Relaxed structures: AlAs0.25P0.75/AlP on AlP(001)

Each layer is strained to the substrate's lattice, and an alloy is one quasirandom cell.

A superlattice of the two layers (Al48As6P42), relaxed in r2SCAN:
96
Lattice="7.7259 0 0 0 7.7259 0 0 0 33.0703" pbc="T T T"
Al 7.684 0.001 0.684
Al 3.866 3.872 0.708
Al 7.723 3.862 0.723
Al 3.904 7.717 0.669
P 1.939 3.87 2.085
P 5.786 3.869 2.088
As 1.939 7.72 2.084
P 5.786 7.72 2.087
Al 5.753 1.933 3.446
Al 1.974 1.972 3.481
Al 1.934 5.755 3.505
Al 5.791 5.792 3.471
P 3.872 1.937 4.878
As 7.718 1.937 4.874
P 3.871 5.789 4.856
P 7.718 5.788 4.854
Al 3.869 3.876 6.242
Al 3.863 7.713 6.234
Al 7.72 3.913 6.277
Al 0 7.675 6.269
P 1.939 3.888 7.623
P 5.786 3.888 7.622
P 1.939 7.701 7.622
P 5.787 7.701 7.622
Al 5.794 1.937 8.943
Al 1.931 1.931 8.951
Al 1.937 5.794 9.034
Al 5.789 5.788 9.026
As 3.868 1.94 10.405
As 7.72 1.94 10.405
P 3.869 5.786 10.4
P 7.72 5.786 10.402
Al 3.864 3.914 11.829
Al 7.724 3.907 11.837
Al 3.903 7.676 11.794
Al 7.685 7.682 11.802
P 1.938 3.889 13.204
P 5.788 3.887 13.204
As 1.937 7.703 13.208
P 5.788 7.702 13.207
Al 5.753 1.934 14.543
Al 1.974 1.975 14.581
Al 1.933 5.754 14.649
Al 5.792 5.791 14.61
P 3.874 1.94 15.975
As 7.716 1.939 15.974
P 3.873 5.787 15.995
P 7.716 5.786 15.995
Al 3.864 0.002 17.349
Al 3.873 3.861 17.364
Al 7.716 3.898 17.401
Al -0.001 7.69 17.386
P 1.941 3.868 18.737
P 1.941 7.721 18.734
P 5.785 7.721 18.737
P 5.785 3.868 18.756
Al 1.933 1.931 20.099
Al 5.793 1.928 20.106
Al 1.941 5.795 20.108
Al 5.785 5.799 20.115
P 0.002 1.93 21.467
P 3.861 1.93 21.471
P 0.002 5.796 21.467
P 3.861 5.796 21.485
Al 0.001 0 22.836
Al 3.862 0.003 22.843
Al 0 3.863 22.834
Al 3.863 3.86 22.841
P 1.93 0.001 24.204
P 5.796 0.001 24.204
P 1.93 3.862 24.204
P 5.796 3.862 24.204
Al 1.931 1.931 25.57
Al 5.795 1.931 25.571
Al 1.931 5.795 25.569
Al 5.795 5.795 25.571
P 0.001 1.93 26.935
P 3.862 1.93 26.936
P 0.001 5.796 26.936
P 3.862 5.796 26.936
Al 0.001 0.001 28.305
Al 3.862 0 28.306
Al 0.004 3.862 28.298
Al 3.859 3.863 28.3
P 1.93 0.002 29.675
P 5.796 0.001 29.672
P 1.93 3.861 29.672
P 5.796 3.861 29.653
Al 1.931 1.932 31.046
Al 5.795 1.942 31.031
Al 1.927 5.793 31.037
Al 5.799 5.784 31.022
P 3.871 1.941 32.403
P 7.718 1.941 32.406
P 3.871 5.784 32.386
P 7.718 5.784 32.406
